Relaxed structures: Pnma Sb2Se3(101) on Ia-3 Mg3P2(110)

3 cells of Sb2Se3(101) on 2 of Mg3P2(110), with [010] along [001]; the film is strained by +1.3% and −0.1% in the plane and +0.1% along its normal. The learned potential PET-MAD placed the film on the substrate, for up to three pairs of terminations. DFT then relaxed up to 6 Å on each side of the interface, with the rest of the substrate held and the rest of the film rigid, and the same atoms of each slab alone.

The strained slab of Pnma Sb2Se3(101) alone (72 Sb and 108 Se atoms), relaxed in r2SCAN+rVV10:
180
Lattice="6.91 9.7722 0 -13.82 9.7722 0 0 0 40.32" pbc="T T F"
Se -6.964 5.476 7.216
Se -4.661 8.733 7.216
Se -2.357 11.99 7.216
Se -3.28 5.311 8.45
Se 1.327 11.826 8.45
Se -0.976 8.57 8.45
Se -0.348 3.234 8.948
Se 1.957 6.492 8.95
Sb -5.412 6.824 8.872
Se 4.26 9.75 8.948
Sb -3.109 10.081 8.872
Sb -0.805 13.338 8.872
Sb -0.112 0.625 9.359
Sb 2.19 3.882 9.359
Sb 4.494 7.141 9.359
Sb -3.792 3.234 10.258
Sb -1.489 6.492 10.258
Sb 0.816 9.749 10.258
Se -10.737 10.582 10.307
Se -8.435 13.839 10.306
Se -6.13 17.096 10.308
Sb -10.153 7.725 10.923
Sb -7.85 10.983 10.924
Sb -5.548 14.238 10.924
Se -5.723 4.601 11.294
Se -3.421 7.859 11.294
Se -1.116 11.115 11.294
Se -7.501 8.296 11.639
Se -5.197 11.551 11.639
Se -2.896 14.81 11.638
Se -0.39 0.822 11.948
Se 1.911 4.08 11.948
Se 4.216 7.336 11.949
Se -2.109 4.487 12.433
Se 0.195 7.744 12.433
Se 2.498 11.002 12.433
Sb -11.532 11.14 12.698
Sb -9.23 14.396 12.697
Sb -6.926 17.654 12.699
Sb -4.074 5.909 13.345
Se -10.956 8.293 13.308
Sb -1.771 9.166 13.345
Se -8.652 11.55 13.309
Sb 0.533 12.424 13.345
Se -6.349 14.807 13.308
Sb -7.807 8.515 14.288
Sb -5.503 11.773 14.288
Sb -3.2 15.03 14.288
Se -7.499 5.851 14.458
Se -5.196 9.109 14.458
Se -2.893 12.366 14.458
Sb -2.53 2.333 14.823
Sb -0.227 5.591 14.823
Sb 2.076 8.848 14.823
Se -4.693 3.864 15.198
Se -2.389 7.122 15.198
Se -0.086 10.379 15.198
Se 0.131 0.461 15.371
Se 2.434 3.719 15.371
Se 4.737 6.976 15.371
Se -1.255 3.876 16.606
Se 1.049 7.133 16.606
Se 3.352 10.39 16.606
Se -10.249 10.248 16.784
Se -7.946 13.505 16.784
Se -5.642 16.762 16.784
Sb 1.407 2.005 17.152
Sb 3.71 5.262 17.152
Sb 6.014 8.52 17.152
Se -7.439 8.256 17.53
Se -5.136 11.513 17.53
Se -2.833 14.771 17.53
Sb -7.132 5.593 17.701
Sb -4.829 8.85 17.701
Sb -2.526 12.108 17.701
Sb -10.865 8.212 18.637
Sb -8.561 11.469 18.637
Sb -6.258 14.727 18.637
Se -4.042 5.839 18.657
Se -1.738 9.096 18.657
Se 0.565 12.354 18.657
Sb -3.44 2.97 19.267
Sb -1.137 6.227 19.267
Sb 1.166 9.485 19.267
Se -12.836 9.624 19.55
Se -10.532 12.882 19.55
Se -8.229 16.139 19.55
Se -0.792 3.537 20.014
Se 1.511 6.795 20.014
Se 3.815 10.052 20.014
Se -7.454 5.832 20.332
Se -5.15 9.09 20.332
Se -2.847 12.347 20.332
Se -9.228 9.522 20.784
Se -6.924 12.78 20.784
Se -4.621 16.037 20.784
Sb -4.791 6.413 21.076
Sb -2.488 9.67 21.076
Sb -0.184 12.928 21.076
Se -4.201 3.532 21.686
Se -1.897 6.79 21.686
Se 0.406 10.047 21.686
Sb -11.193 10.943 21.702
Sb -8.89 14.2 21.702
Sb -6.586 17.458 21.702
Sb -1.106 3.777 22.646
Sb 1.198 7.034 22.646
Sb 3.501 10.292 22.646
Se -0.798 1.113 22.816
Se 1.505 4.37 22.816
Se 3.809 7.628 22.816
Sb -9.649 7.367 23.181
Sb -7.346 10.625 23.181
Sb -5.043 13.882 23.181
Se -11.812 8.898 23.555
Se -9.508 12.155 23.555
Se -7.205 15.413 23.555
Se -6.988 5.495 23.728
Se -4.685 8.753 23.728
Se -2.382 12.01 23.728
Se -8.374 8.909 24.964
Se -6.07 12.167 24.964
Se -3.767 15.424 24.964
Se -3.548 5.509 25.141
Se -1.244 8.767 25.141
Se 1.059 12.024 25.141
Sb -5.712 7.039 25.51
Sb -3.409 10.296 25.51
Sb -1.105 13.554 25.51
Se -0.738 3.517 25.887
Se 1.565 6.775 25.887
Se 3.869 10.032 25.887
Sb -0.431 0.855 26.059
Sb 1.872 4.112 26.059
Sb 4.176 7.369 26.059
Sb -4.164 3.473 26.995
Sb -1.86 6.731 26.995
Sb 0.443 9.988 26.995
Se -11.161 10.873 27.015
Se -8.857 14.13 27.015
Se -6.554 17.388 27.015
Sb -10.56 8.021 27.63
Sb -8.257 11.279 27.63
Sb -5.954 14.536 27.63
Se -6.149 4.896 27.87
Se -3.846 8.154 27.87
Se -1.542 11.411 27.87
Se -7.879 8.556 28.363
Se -5.576 11.813 28.363
Se -3.272 15.071 28.363
Se -0.76 1.077 28.711
Se 1.544 4.334 28.711
Se 3.847 7.592 28.711
Se -2.538 4.786 29.039
Se -0.235 8.044 29.039
Se 2.068 11.301 29.039
Sb -11.931 11.43 29.419
Sb -9.627 14.688 29.419
Sb -7.324 17.945 29.419
Se -11.354 8.568 30.017
Se -9.051 11.825 30.017
Se -6.748 15.083 30.017
Sb -4.475 6.159 30.06
Sb -2.172 9.416 30.06
Sb 0.131 12.674 30.06
Sb -8.151 8.743 30.96
Sb -5.848 12.001 30.96
Sb -3.544 15.258 30.96
Sb -2.856 2.573 31.444
Sb -0.552 5.83 31.444
Se -7.918 6.135 31.399
Sb 1.751 9.088 31.444
Se -5.615 9.392 31.399
Se -3.312 12.649 31.399
Se -4.997 4.085 31.882
Se -2.694 7.343 31.882
Se -0.391 10.6 31.882
Se -1.267 3.896 33.093
Se 1.037 7.154 33.093
Se 3.34 10.411 33.093

The interface (120 Mg, 80 P, 72 Sb and 108 Se atoms), relaxed in r2SCAN+rVV10:
380
Lattice="6.91 9.7722 0 -13.82 9.7722 0 0 0 60.48" pbc="T T F"
P -8.829 9.979 7.032
P 1.536 9.979 7.032
Mg 0.942 4.81 7.185
P -5.197 7.393 7.188
P 5.168 7.393 7.188
Mg -9.512 12.309 7.173
Mg 0.853 12.309 7.173
Mg -2.513 14.582 7.185
P -12.032 12.253 7.259
P -1.667 12.253 7.259
P -1.514 4.699 7.411
Mg -2.938 6.688 7.446
P -4.969 14.472 7.411
Mg -6.394 16.46 7.446
Mg -7.536 7.98 7.472
Mg 2.829 7.98 7.472
Mg -0.648 2.337 7.718
Mg -4.103 12.109 7.718
Mg -11.172 9.878 7.765
Mg -0.807 9.878 7.765
P -8.456 6.114 9.085
P 1.909 6.114 9.085
Mg -5.817 5.986 9.188
Mg -4.47 8.783 9.153
Mg 5.895 8.783 9.153
Mg -7.906 10.779 9.221
Mg 2.459 10.779 9.221
Mg -9.272 15.758 9.188
P -1.925 8.296 9.318
P -5.38 18.069 9.318
P -8.758 13.287 9.394
P 1.607 13.287 9.394
Mg 2.455 3.569 9.528
Mg -2.806 3.778 9.454
Mg -0.598 6.092 9.493
Mg -1 13.341 9.528
Mg -6.261 13.55 9.454
Mg -4.053 15.864 9.493
P -1.9 1.343 9.589
P -5.355 11.115 9.589
Mg -11.202 9.653 11.216
Mg -0.837 9.653 11.216
Mg -7.944 7.316 11.27
Mg 2.421 7.316 11.27
P -5.357 7.455 11.3
P 5.008 7.455 11.3
Mg -0.607 2.58 11.456
P -1.721 4.902 11.493
Mg -2.875 7.204 11.544
P -8.642 9.781 11.496
P 1.723 9.781 11.496
Mg -4.062 12.352 11.456
P -5.176 14.675 11.493
Mg -6.33 16.976 11.544
P -11.927 12.105 11.667
P -1.561 12.105 11.667
Mg -9.31 12.246 11.701
Mg 1.055 12.246 11.701
Mg -6.081 9.868 11.755
Mg 4.284 9.868 11.755
P -11.929 8.435 13.396
P -1.564 8.435 13.396
Mg -2.85 3.682 13.457
Mg -0.605 5.996 13.511
Mg -5.855 6.284 13.458
Mg -6.305 13.454 13.457
Mg -4.06 15.768 13.511
Mg -9.31 16.056 13.458
P -1.564 1.452 13.595
P -8.474 6.338 13.595
P 1.891 6.338 13.595
P -5.019 11.225 13.595
Mg 2.4 3.871 13.679
Mg -9.399 8.79 13.732
Mg 0.966 8.79 13.732
Mg -12.854 10.755 13.734
Mg -2.489 10.755 13.734
Mg -1.055 13.643 13.679
P -5.346 3.78 13.795
P -8.801 13.552 13.795
Mg -5.944 9.771 15.436
Mg 4.421 9.771 15.436
P -1.891 5.002 15.511
Mg -2.626 7.52 15.49
P -5.346 14.774 15.511
Mg -6.081 17.292 15.49
P 1.728 2.443 15.711
P -5.183 7.329 15.711
P 5.183 7.329 15.711
Mg -9.536 11.928 15.657
Mg 0.829 11.928 15.657
P -1.728 12.215 15.711
Mg -0.829 2.73 15.766
Mg -4.284 12.502 15.766
Mg -7.739 7.138 15.932
Mg 2.626 7.138 15.932
P -8.474 9.657 15.911
P 1.891 9.657 15.911
Mg -4.421 4.887 15.987
Mg -7.876 14.659 15.987
P -1.564 1.106 17.627
P -5.019 10.878 17.627
Mg 2.489 3.903 17.688
Mg -0.966 5.868 17.69
Mg -12.765 10.787 17.743
Mg -2.4 10.787 17.743
Mg -0.966 13.675 17.688
Mg -4.421 15.641 17.69
P -1.891 8.32 17.827
P -8.801 13.206 17.827
P 1.564 13.206 17.827
P -5.346 18.092 17.827
Mg -9.76 8.662 17.911
Mg 0.605 8.662 17.911
P -8.801 6.223 18.027
P 1.564 6.223 18.027
Mg -4.51 8.374 17.964
Mg 5.855 8.374 17.964
Mg -7.515 10.977 17.966
Mg 2.85 10.977 17.966
Mg -1.055 2.413 19.721
P 1.564 2.558 19.743
Mg -4.284 4.79 19.667
Mg -4.51 12.185 19.721
P -1.891 12.331 19.743
Mg -7.739 14.562 19.667
P -1.728 4.886 19.943
Mg -7.515 7.458 19.888
Mg 2.85 7.458 19.888
P -8.638 9.772 19.943
P 1.728 9.772 19.943
P -5.183 14.658 19.943
Mg -9.76 12.087 19.997
Mg 0.605 12.087 19.997
P -5.019 7.214 20.142
P -8.474 16.986 20.142
Mg 0.829 4.982 20.218
Mg -2.4 7.36 20.164
Mg -2.626 14.755 20.218
Mg -5.855 17.132 20.164
P -4.989 3.529 21.849
P -8.448 13.353 21.811
Mg 0.631 8.542 21.931
Mg -9.785 8.556 21.914
Mg -7.488 10.905 21.948
Mg -12.773 11.131 21.895
Mg -2.395 11.153 21.882
Mg 2.88 10.87 21.958
P -1.557 1.474 22.1
P 1.91 6.314 22.111
P -8.457 6.359 22.095
P -4.997 11.224 22.086
Mg -2.476 3.939 22.227
Mg -5.937 5.835 22.189
Mg -4.477 8.742 22.159
P -1.853 8.691 22.212
Mg 5.855 8.758 22.198
Mg -5.923 13.691 22.22
P -5.375 18.412 22.222
Mg -9.356 15.671 22.283
Mg -9.545 12.438 23.843
P -8.823 9.92 23.894
Mg 0.876 12.395 23.947
Mg -2.532 14.662 23.856
Mg 1.008 4.834 23.958
P 1.611 9.863 23.975
P -5.078 7.211 24.148
P -12.107 12.19 24.13
P -1.671 12.265 24.051
Mg -2.512 7.182 24.168
Mg -7.553 7.797 24.223
Mg -6.074 16.888 24.236
Mg 2.623 7.59 24.32
Mg -0.8 2.279 24.442
P 5.162 7.426 24.377
Mg -11.332 9.757 24.391
P -5.03 14.539 24.422
P -1.552 4.821 24.468
Mg -0.933 9.821 24.464
Mg -4.164 11.992 24.458
Mg -5.803 5.692 26.03
P -8.341 6.143 26.05
P -5.746 10.644 25.998
Mg -3.068 3.724 26.125
Mg 2.503 10.755 26.109
P -8.827 13.194 26.117
P 1.894 5.893 26.219
Mg -8.298 10.751 26.21
Mg -6.331 13.256 26.217
P -5.226 18.199 26.239
Mg -0.5 6.457 26.262
Mg -4.223 8.427 26.326
P -1.766 8.485 26.326
Mg 6.232 9.009 26.288
Mg -1.079 13.223 26.324
Mg -9.355 15.59 26.257
P 1.432 12.997 26.392
Mg -11.322 13.095 26.369
Mg -4.032 16.039 26.384
P -1.971 1.445 26.595
Se -3.397 13.376 27.399
Se -4.994 10.227 28.115
Se -4.834 6.627 28.221
Sb -8.12 6.073 28.597
Se 1.912 2.786 28.82
Se -8.64 10.22 28.786
Se -6.446 13.631 28.897
Se -9.351 15.747 29.003
Se -3.786 16.63 28.982
Sb -0.981 1.973 29.061
Sb 1.815 5.399 29.105
Se -7.316 18.907 29.081
Sb -6.628 8.389 29.48
Sb 3.972 8.572 29.57
Sb -4.268 12.352 29.588
Se -1.422 5.179 30.306
Se 3.319 11.567 30.327
Sb -10.575 9.159 30.374
Se 0.849 8.438 30.468
Sb -8.383 12.454 30.581
Sb -5.985 15.822 30.747
Sb -1.897 7.902 31.032
Sb -4.307 4.774 31.14
Sb 0.19 11.316 31.228
Se -6.398 11.145 31.592
Se -8.704 7.892 31.66
Se -4.041 14.414 31.684
Se -4.603 7.362 31.919
Se -2.341 10.701 31.915
Se -0.06 14.003 31.93
Se -0.166 1.852 32.001
Se 2.14 5.125 31.959
Se 4.373 8.289 32.09
Sb -0.397 4.443 32.635
Se -7.692 14.521 32.609
Se -10.008 11.248 32.676
Se -5.391 17.784 32.676
Sb 1.663 7.752 32.84
Sb 4.175 11.169 32.775
Se -3.395 4.098 33.469
Se -1.174 7.408 33.451
Se 1.136 10.714 33.523
Sb -8.037 9.833 33.634
Sb -5.733 13.09 33.634
Sb -3.43 16.347 33.634
Sb -4.304 7.226 34.578
Sb -2.001 10.484 34.578
Sb 0.303 13.741 34.578
Se -6.915 6.633 34.748
Se -4.611 9.89 34.748
Se -2.308 13.148 34.748
Sb -11.884 10.151 35.113
Sb -9.58 13.408 35.113
Sb -7.277 16.666 35.113
Se -9.721 8.62 35.487
Se -7.418 11.877 35.487
Se -5.115 15.135 35.487
Se -0.724 2.25 35.66
Se 1.579 5.508 35.66
Se 3.882 8.765 35.66
Se -10.856 11.866 36.895
Se -8.553 15.123 36.895
Se -6.249 18.381 36.895
Se -1.862 5.494 37.073
Se 0.442 8.751 37.073
Se 2.745 12.009 37.073
Sb 0.303 3.964 37.441
Sb 2.606 7.222 37.441
Sb 4.909 10.479 37.441
Se -4.671 7.486 37.819
Se -2.368 10.743 37.819
Se -0.065 14.001 37.819
Sb -7.282 6.891 37.991
Sb -4.978 10.149 37.991
Sb -2.675 13.406 37.991
Sb -3.549 4.272 38.927
Sb -1.246 7.53 38.927
Se -8.069 9.903 38.947
Sb 1.057 10.787 38.927
Se -5.766 13.16 38.947
Se -3.462 16.418 38.947
Sb -10.974 9.514 39.556
Sb -8.67 12.772 39.556
Sb -6.367 16.029 39.556
Se -1.578 2.86 39.839
Se 0.725 6.117 39.839
Se 3.028 9.374 39.839
Se -11.318 12.204 40.303
Se -9.015 15.462 40.303
Se -6.712 18.719 40.303
Se -6.96 6.652 40.621
Se -4.657 9.909 40.621
Se -2.354 13.166 40.621
Se -2.883 6.22 41.073
Se -0.579 9.477 41.073
Se 1.724 12.734 41.073
Sb -7.32 9.329 41.366
Sb -5.016 12.586 41.366
Sb -2.713 15.843 41.366
Sb -0.918 4.799 41.992
Sb 1.386 8.056 41.992
Se -10.213 8.952 41.975
Sb 3.689 11.314 41.992
Se -7.91 12.209 41.975
Se -5.607 15.467 41.975
Sb -11.005 11.965 42.935
Sb -8.702 15.222 42.935
Sb -6.398 18.479 42.935
Se 0.204 1.599 43.105
Se 2.508 4.856 43.105
Se 4.811 8.114 43.105
Sb -4.765 5.117 43.47
Sb -2.461 8.374 43.47
Sb -0.158 11.632 43.47
Se -2.602 3.586 43.845
Se -0.299 6.843 43.845
Se 2.004 10.101 43.845
Se -7.426 6.989 44.018
Se -5.122 10.246 44.018
Se -2.819 13.504 44.018
Se -3.737 6.832 45.253
Se -1.433 10.09 45.253
Se 0.87 13.347 45.253
Se -8.563 10.232 45.431
Se -6.259 13.49 45.431
Se -3.956 16.747 45.431
Sb -6.399 8.703 45.799
Sb -4.095 11.96 45.799
Sb -1.792 15.217 45.799
Se -11.372 12.224 46.177
Se -9.069 15.482 46.177
Se -6.766 18.739 46.177
Sb -0.163 1.857 46.348
Sb 2.141 5.115 46.348
Sb 4.444 8.372 46.348
Se -0.95 4.869 47.305
Se 1.353 8.126 47.305
Sb -10.25 9.011 47.284
Se 3.657 11.384 47.305
Sb -7.947 12.268 47.284
Sb -5.644 15.526 47.284
Sb -3.853 4.463 47.919
Sb -1.55 7.72 47.919
Sb 0.753 10.978 47.919
Se -8.265 7.588 48.159
Se -5.962 10.845 48.159
Se -3.658 14.103 48.159
Se -4.232 7.186 48.652
Se -1.928 10.443 48.652
Se 0.375 13.701 48.652
Se 0.166 1.635 49.001
Se 2.469 4.892 49.001
Se 4.772 8.15 49.001
Se -9.572 10.955 49.328
Se -7.269 14.213 49.328
Se -4.966 17.47 49.328
Sb -0.18 4.311 49.709
Sb 2.123 7.569 49.709
Sb 4.427 10.826 49.709
Se -3.06 3.916 50.307
Se -0.756 7.174 50.307
Sb -7.635 9.583 50.349
Se 1.547 10.431 50.307
Sb -5.332 12.84 50.349
Sb -3.028 16.097 50.349
Sb -3.96 6.998 51.25
Sb -1.656 10.256 51.25
Sb 0.647 13.513 51.25
Se -6.496 6.35 51.688
Se -4.192 9.607 51.688
Sb -11.558 9.911 51.733
Se -1.889 12.864 51.688
Sb -9.255 13.169 51.733
Sb -6.952 16.426 51.733
Se -9.416 8.399 52.171
Se -7.113 11.656 52.171
Se -4.81 14.913 52.171
Se -10.844 11.845 53.383
Se -8.54 15.103 53.383
Se -6.237 18.36 53.383
